Relaxed surfaces of Cd4Te3Se (Pmm2)

Miller indices refer to the conventional cell with roughly a = 4.6 Å, b = 9.1 Å, c = 6.4 Å. A slab's termination, or an adsorbate's site, needn't be the most stable one. Unless it was free, the lattice is the bulk crystal's, which may come from another functional.

A (010) slab (8 Cd, 2 Se and 6 Te atoms), relaxed in r2SCAN with the first 8 atoms held:
16
Lattice="4.5656 0 0 0 6.4329 0 0 0 30.2965" pbc="T T F"
Te 0 1.548 11.615
Cd 2.283 3.215 11.578
Te 2.283 4.759 13.971
Cd 0 6.429 13.971
Te 0 1.548 16.326
Cd 2.283 3.215 16.363
Se 2.283 4.772 18.539
Cd 0 6.211 18.539
Te 0 1.446 6.958
Cd 2.283 2.758 7.825
Cd 0 6.293 9.286
Se 2.283 4.819 9.44
Te 0 1.593 20.719
Cd 2.283 3.291 20.8
Cd 0 5.964 22.564
Te 2.283 4.599 23.301

A (010) slab (16 Cd, 4 Se and 12 Te atoms), relaxed in r2SCAN:
32
Lattice="4.5656 0 0 0 12.8659 0 0 0 32.6519" pbc="T T F"
Te 2.283 11.026 7.023
Cd 0 12.28 7.787
Te 0 7.818 9.225
Te 0 1.673 9.489
Cd 2.283 9.44 9.457
Cd 2.283 3.013 10.324
Cd 0 6.486 11.617
Se 2.283 11.233 11.608
Cd 0 12.651 11.755
Se 2.283 4.973 11.952
Cd 2.283 9.771 13.838
Te 0 1.63 13.94
Te 0 8.105 13.957
Cd 2.283 3.321 14.074
Te 2.283 11.318 16.239
Cd 0 0.123 16.344
Cd 0 6.556 16.308
Te 2.283 4.885 16.413
Cd 2.283 9.754 18.577
Te 0 1.673 18.695
Te 0 8.063 18.712
Cd 2.283 3.338 18.814
Se 2.283 11.406 20.7
Cd 0 6.218 20.896
Cd 0 0.053 21.035
Se 2.283 4.8 21.044
Cd 2.283 9.446 22.328
Cd 2.283 3.007 23.195
Te 0 8.106 23.163
Te 0 1.385 23.427
Cd 0 5.847 24.865
Te 2.283 4.594 25.629

A (100) slab (12 Cd, 3 Se and 9 Te atoms), relaxed in r2SCAN with the first 8 atoms held:
24
Lattice="6.4329 0 0 0 9.1359 0 0 0 25.7941" pbc="T T F"
Te 4.759 0 11.756
Cd 3.215 2.392 11.756
Se 4.772 4.568 11.756
Cd 3.215 6.744 11.756
Cd 6.429 0 14.038
Te 1.548 2.355 14.038
Cd 6.211 4.568 14.038
Te 1.548 6.781 14.038
Te 4.906 0 6.908
Se 4.887 4.568 7.182
Cd 3.654 2.345 7.721
Cd 3.654 6.791 7.721
Cd 6.313 0 9.354
Te 1.512 2.32 9.493
Cd 6.21 4.568 9.461
Te 1.512 6.816 9.493
Se 4.684 4.568 16.227
Te 4.714 0 16.3
Cd 3.121 2.374 16.437
Cd 3.121 6.762 16.437
Cd 0.243 4.568 17.911
Cd 0.436 0 18.055
Te 1.648 2.36 18.832
Te 1.648 6.776 18.832

A (122) slab (20 Cd, 5 Se and 15 Te atoms), relaxed in r2SCAN with the first 8 atoms held:
40
Lattice="11.1697 0 0 -3.7049 10.5414 0 0 0 23.7058" pbc="T T F"
Cd -0.128 4.049 11.748
Te 4.624 6.557 11.826
Te 0.891 1.41 11.898
Se 8.347 3.981 11.867
Cd 7.45 6.501 11.85
Cd 3.73 9.231 11.902
Te 0.902 9.256 11.859
Cd 3.718 1.418 11.958
Te 0.87 9.059 7.029
Te 0.852 1.319 7.071
Te 8.273 3.907 7.111
Se 4.478 6.513 7.262
Cd 3.486 0.926 7.847
Cd -0.244 3.727 7.909
Cd 6.979 6.234 7.873
Cd 3.489 8.828 7.891
Cd 3.572 5.34 9.447
Cd 0.063 0.105 9.487
Cd 0.045 7.894 9.455
Te 8.391 0.086 9.625
Te 4.648 2.72 9.621
Cd 7.496 2.799 9.579
Se 0.885 5.341 9.626
Te 8.375 7.93 9.581
Se 4.684 2.732 14.073
Cd 7.39 2.78 14.127
Te 0.907 5.324 14.072
Te 8.353 7.945 14.133
Te 8.348 0.092 14.174
Cd 3.75 5.256 14.221
Cd 0.014 0.103 14.3
Cd 0.023 8.015 14.297
Cd 3.448 1.131 15.733
Cd -0.284 3.518 15.811
Cd 7.14 6.219 15.925
Cd 3.399 8.87 15.927
Se 0.949 1.323 16.438
Te 8.25 3.781 16.62
Te 4.486 6.434 16.679
Te 0.772 9.28 16.691

A (001) slab (16 Cd, 4 Se and 12 Te atoms), relaxed in r2SCAN with the first 12 atoms held:
32
Lattice="9.1313 0 0 0 9.1359 0 0 0 27.2459" pbc="T T F"
Te 0 2.355 11.956
Te 4.566 2.355 11.956
Te 0 6.781 11.956
Te 4.566 6.781 11.956
Cd 2.283 2.392 13.623
Cd 6.848 2.392 13.623
Cd 2.283 6.744 13.623
Cd 6.848 6.744 13.623
Te 2.283 0 15.167
Te 6.848 0 15.167
Se 2.283 4.568 15.179
Se 6.848 4.568 15.179
Te 6.848 0.322 8.633
Cd 2.283 2.307 8.574
Cd 6.848 6.829 8.574
Te 2.283 8.814 8.633
Se 6.848 4.369 8.712
Se 2.283 4.767 8.712
Cd 0 4.568 10.181
Cd 4.566 4.568 10.181
Cd 0 0 10.359
Cd 4.566 0 10.359
Cd 0 4.568 16.651
Cd 4.566 4.568 16.651
Cd 0 0 16.846
Cd 4.566 0 16.846
Te 0.345 2.345 18.453
Te 4.221 2.345 18.453
Te 4.91 6.791 18.453
Te 8.787 6.791 18.453
Cd 6.848 2.364 18.565
Cd 2.283 6.772 18.565
